Relaxed structures from a DFT study of a free-standing (10-10) film of 6 cation layers cut from wurtzite (P63mc) AlN; 2×1 cell, with 2 HF taken up on each face per 31 Å² cell

They can include metastable forms, forms that only their symmetry keeps from distorting, and reference structures, such as a clean host or a free molecule. Many lattices were held, and may come from another functional. Learned potentials proposed many of the starting structures, and made any amorphous part.

A film (24 Al, 4 F, 4 H and 24 N atoms), relaxed in r2SCAN+rVV10:
56
Lattice="6.2034 0 0 0 4.9695 0 0 0 31.4" pbc="T T F"
F 0.007 4.354 6.977
F 3.108 4.354 6.977
H 0.007 2.242 7.615
H 3.108 2.242 7.615
Al 0.007 4.955 8.529
Al 3.108 4.955 8.529
N 0.007 1.876 8.575
N 3.108 1.876 8.575
Al 1.557 2.516 9.427
Al 4.659 2.516 9.427
N 1.558 4.391 9.442
N 4.659 4.391 9.442
Al 1.558 0.009 11.224
Al 4.66 0.009 11.224
N 1.559 1.907 11.213
N 4.66 1.907 11.213
Al 0.008 2.495 12.115
Al 3.11 2.495 12.115
N 0.008 4.392 12.122
N 3.109 4.392 12.122
Al 0.008 0.01 13.911
Al 3.11 0.01 13.911
N 0.008 1.907 13.906
N 3.11 1.907 13.906
Al 1.559 2.495 14.802
Al 4.66 2.495 14.802
N 1.559 4.392 14.807
N 4.661 4.392 14.807
Al 1.559 0.011 16.597
Al 4.66 0.011 16.597
N 1.559 1.907 16.593
N 4.66 1.907 16.593
Al 0.008 2.495 17.488
Al 3.11 2.495 17.488
N 0.008 4.392 17.493
N 3.109 4.392 17.493
Al 0.008 0.012 19.284
Al 3.109 0.012 19.284
N 0.007 1.909 19.277
N 3.109 1.909 19.277
Al 1.558 2.496 20.175
Al 4.659 2.496 20.175
N 1.558 4.394 20.186
N 4.66 4.394 20.186
Al 1.556 0.034 21.971
Al 4.658 0.034 21.971
N 1.556 1.909 21.957
N 4.658 1.909 21.957
N 0.005 4.364 22.824
N 3.107 4.364 22.824
Al 0.005 2.473 22.87
Al 3.107 2.473 22.87
H 0.005 4.73 23.784
H 3.107 4.73 23.784
F 0.006 1.876 24.423
F 3.108 1.876 24.423
